Relaxed structures: P4/mmm FePd(100) on I-42d ZnGeP2(110)

4 cells of FePd(100) on 1 of ZnGeP2(110), with [02-1] along [1-11]; the film is strained by +3.2% and −1.1% in the plane and −1.2% along its normal. The learned potential PET-MAD placed the film on the substrate, for up to three pairs of terminations. DFT then relaxed up to 6 Å on each side of the interface, with the rest of the substrate held and the rest of the film rigid, and the same atoms of each slab alone.

The interface (20 Fe, 12 Ge, 24 P, 20 Pd and 12 Zn atoms), relaxed in r2SCAN+rVV10:
88
Lattice="6.5786 0 0 -2.093 6.2368 0 0 0 50.4" pbc="T T F"
P 3.183 2.4 7.591
P -1.108 5.587 7.828
Ge 3.02 0.316 8.315
Zn 5.2 3.268 8.295
Zn 2.287 3.079 9.727
Ge 6.547 0.007 9.818
P 2.269 5.442 9.82
P 0.045 2.339 9.878
P 3.331 2.358 11.761
Ge -1.044 3.129 11.775
P -1.039 5.459 11.752
Zn 1.181 6.234 11.781
Zn 0 0 13.687
P 0.047 2.352 13.671
Ge 2.243 3.118 13.687
P 2.271 5.444 13.703
Ge 3.289 0 15.608
P 3.317 2.326 15.592
Zn -1.046 3.118 15.608
P -1 5.47 15.624
Ge 0 0 17.529
P 0.028 2.326 17.545
Zn 2.243 3.118 17.529
P 2.29 5.47 17.512
Zn 3.289 0 19.449
Ge -1.046 3.118 19.449
P -1.018 5.444 19.433
P 3.336 2.352 19.465
Zn 0 0 21.37
P 0.047 2.352 21.354
Ge 2.243 3.118 21.37
P 2.271 5.444 21.386
Ge 3.289 0 23.29
P 3.317 2.326 23.274
Zn -1.046 3.118 23.29
P -1 5.47 23.306
P -0.008 2.279 25.212
Zn 2.148 3.149 25.15
P 2.3 5.468 25.175
Ge -2.062 6.195 25.26
Zn 3.322 0.118 27.027
P 3.164 2.468 27.123
Ge 5.401 3.021 27.063
P -0.914 5.357 27.181
P 4.547 0.1 29.045
P 5.838 1.935 29.12
Zn -1.586 5.892 29.372
Ge 2.765 2.855 29.457
Fe 2.968 0.346 30.749
Fe 0.838 1.967 30.718
Fe 2.953 4.95 30.744
Fe 5.168 3.432 30.775
Pd -1.313 5.765 31.905
Pd 5.198 1.073 31.979
Pd 3.013 2.638 32.023
Pd 0.831 4.211 31.959
Fe 3.002 0.288 33.322
Fe 0.811 1.853 33.307
Fe 5.237 3.404 33.312
Fe 3.062 4.981 33.322
Pd 0.858 4.186 34.645
Pd -1.307 5.748 34.62
Pd 5.199 1.074 34.652
Pd 3.028 2.629 34.659
Fe 2.994 0.288 35.973
Fe 0.826 1.848 35.973
Fe 5.237 3.407 35.973
Fe 3.069 4.966 35.973
Pd 5.2 1.068 37.307
Pd 3.032 2.627 37.307
Pd 0.864 4.186 37.307
Pd -1.304 5.746 37.307
Fe 2.994 0.288 38.641
Fe 0.826 1.848 38.641
Fe 5.237 3.407 38.641
Fe 3.069 4.966 38.641
Pd 5.2 1.068 39.976
Pd 3.032 2.627 39.976
Pd 0.864 4.186 39.976
Pd -1.304 5.746 39.976
Fe 2.994 0.288 41.31
Fe 0.826 1.848 41.31
Fe 5.237 3.407 41.31
Fe 3.069 4.966 41.31
Pd 5.2 1.068 42.644
Pd 3.032 2.627 42.644
Pd 0.864 4.186 42.644
Pd -1.304 5.746 42.644

The strained slab of P4/mmm FePd(100) alone (20 Fe and 20 Pd atoms), relaxed in r2SCAN+rVV10:
40
Lattice="6.5786 0 0 -2.093 6.2368 0 0 0 25.6" pbc="T T F"
Fe 2.983 0.238 7.033
Fe 0.815 1.797 7.033
Fe 5.226 3.357 7.033
Fe 3.058 4.916 7.033
Pd 5.188 1.018 8.052
Pd 3.02 2.577 8.052
Pd 0.852 4.136 8.052
Pd -1.315 5.695 8.052
Fe 2.984 0.237 9.462
Fe 0.816 1.796 9.462
Fe 5.226 3.356 9.462
Fe 3.059 4.915 9.462
Pd 5.189 1.017 10.788
Pd 3.022 2.576 10.788
Pd 0.854 4.135 10.788
Pd -1.314 5.695 10.788
Fe 2.985 0.237 12.133
Fe 0.817 1.796 12.133
Fe 5.228 3.356 12.133
Fe 3.06 4.915 12.133
Pd 5.19 1.017 13.467
Pd 3.022 2.576 13.467
Pd 0.854 4.135 13.467
Pd -1.313 5.694 13.467
Fe 2.985 0.237 14.801
Fe 0.817 1.796 14.801
Fe 5.228 3.356 14.801
Fe 3.06 4.915 14.801
Pd 5.19 1.017 16.136
Pd 3.022 2.576 16.136
Pd 0.854 4.135 16.136
Pd -1.313 5.694 16.136
Fe 2.985 0.237 17.47
Fe 0.817 1.796 17.47
Fe 5.228 3.356 17.47
Fe 3.06 4.915 17.47
Pd 5.19 1.017 18.804
Pd 3.022 2.576 18.804
Pd 0.854 4.135 18.804
Pd -1.313 5.694 18.804

The interface (20 Fe, 12 Ge, 24 P, 20 Pd and 12 Zn atoms), relaxed in r2SCAN+rVV10:
88
Lattice="6.5786 0 0 -2.093 6.2368 0 0 0 50.4" pbc="T T F"
P 3.183 2.4 7.529
P -1.108 5.587 7.766
Zn 5.2 3.268 8.233
Ge 3.02 0.316 8.253
Zn 2.287 3.079 9.665
Ge 6.547 0.007 9.756
P 0.045 2.339 9.816
P 2.269 5.442 9.758
P 3.331 2.358 11.699
Ge -1.044 3.129 11.713
P -1.039 5.459 11.69
Zn 1.181 6.234 11.719
Zn 0 0 13.626
P 0.047 2.352 13.609
Ge 2.243 3.118 13.626
P 2.271 5.444 13.642
Ge 3.289 0 15.546
P 3.317 2.326 15.53
Zn -1.046 3.118 15.546
P -1 5.47 15.562
Ge 0 0 17.467
P 0.028 2.326 17.483
Zn 2.243 3.118 17.467
P 2.29 5.47 17.451
Zn 3.289 0 19.387
P 3.336 2.352 19.403
Ge -1.046 3.118 19.387
P -1.018 5.444 19.371
Zn 0 0 21.308
P 0.047 2.352 21.292
Ge 2.243 3.118 21.308
P 2.271 5.444 21.324
Ge 3.289 0 23.228
P 3.317 2.326 23.212
Zn -1.046 3.118 23.228
P -1 5.47 23.244
P 2.302 5.452 25.12
Ge 0.01 0.004 25.16
P 0.013 2.33 25.162
Zn 2.23 3.105 25.157
Zn 3.296 0.028 27.002
Ge 5.47 3.111 27.044
P 3.284 2.352 27.116
P -1.012 5.447 27.088
Zn 6.493 0.01 28.976
P -0.005 2.397 28.972
P 2.146 5.455 29.017
Ge 2.269 3.108 29.096
Pd 1.167 1.576 30.904
Pd -1.042 3.15 30.896
Pd 3.376 4.672 30.897
Pd 1.153 6.231 30.928
Fe 5.479 0.802 32.264
Fe 3.317 2.363 32.3
Fe 1.113 3.937 32.302
Fe -1.048 5.482 32.293
Pd 3.252 0.036 33.595
Pd 1.085 1.587 33.578
Pd 5.492 3.15 33.582
Pd 3.333 4.708 33.577
Fe 5.463 0.808 34.926
Fe 3.294 2.369 34.922
Fe 1.125 3.929 34.925
Fe -1.039 5.483 34.927
Pd 3.26 0.027 36.251
Pd 1.092 1.586 36.251
Pd 5.503 3.146 36.251
Pd 3.335 4.705 36.251
Fe 5.465 0.807 37.585
Fe 3.297 2.366 37.585
Fe 1.129 3.925 37.585
Fe -1.038 5.484 37.585
Pd 3.26 0.027 38.919
Pd 1.092 1.586 38.919
Pd 5.503 3.146 38.919
Pd 3.335 4.705 38.919
Fe 5.465 0.807 40.253
Fe 3.297 2.366 40.253
Fe 1.129 3.925 40.253
Fe -1.038 5.484 40.253
Pd 3.26 0.027 41.587
Pd 1.092 1.586 41.587
Pd 5.503 3.146 41.587
Pd 3.335 4.705 41.587
Fe 5.465 0.807 42.921
Fe 3.297 2.366 42.921
Fe 1.129 3.925 42.921
Fe -1.038 5.484 42.921

The strained slab of P4/mmm FePd(100) alone (20 Fe and 20 Pd atoms), relaxed in r2SCAN+rVV10:
40
Lattice="6.5786 0 0 -2.093 6.2368 0 0 0 25.6" pbc="T T F"
Pd 1.156 1.536 6.826
Pd -1.011 3.096 6.826
Pd 3.399 4.655 6.826
Pd 1.231 6.214 6.826
Fe 5.53 0.757 8.16
Fe 3.362 2.316 8.16
Fe 1.194 3.875 8.16
Fe -0.974 5.434 8.16
Pd 1.157 1.536 9.464
Pd -1.011 3.096 9.464
Pd 3.399 4.655 9.464
Pd 1.231 6.214 9.464
Fe 5.53 0.757 10.825
Fe 3.362 2.316 10.825
Fe 1.194 3.875 10.825
Fe -0.974 5.434 10.825
Pd 1.157 1.536 12.133
Pd -1.011 3.095 12.133
Pd 3.4 4.655 12.133
Pd 1.232 6.214 12.133
Fe 5.53 0.757 13.467
Fe 3.362 2.316 13.467
Fe 1.194 3.875 13.467
Fe -0.974 5.434 13.467
Pd 1.157 1.536 14.801
Pd -1.011 3.095 14.801
Pd 3.4 4.655 14.801
Pd 1.232 6.214 14.801
Fe 5.53 0.757 16.136
Fe 3.362 2.316 16.136
Fe 1.194 3.875 16.136
Fe -0.974 5.434 16.136
Pd 1.157 1.536 17.47
Pd -1.011 3.095 17.47
Pd 3.4 4.655 17.47
Pd 1.232 6.214 17.47
Fe 5.53 0.757 18.804
Fe 3.362 2.316 18.804
Fe 1.194 3.875 18.804
Fe -0.974 5.434 18.804
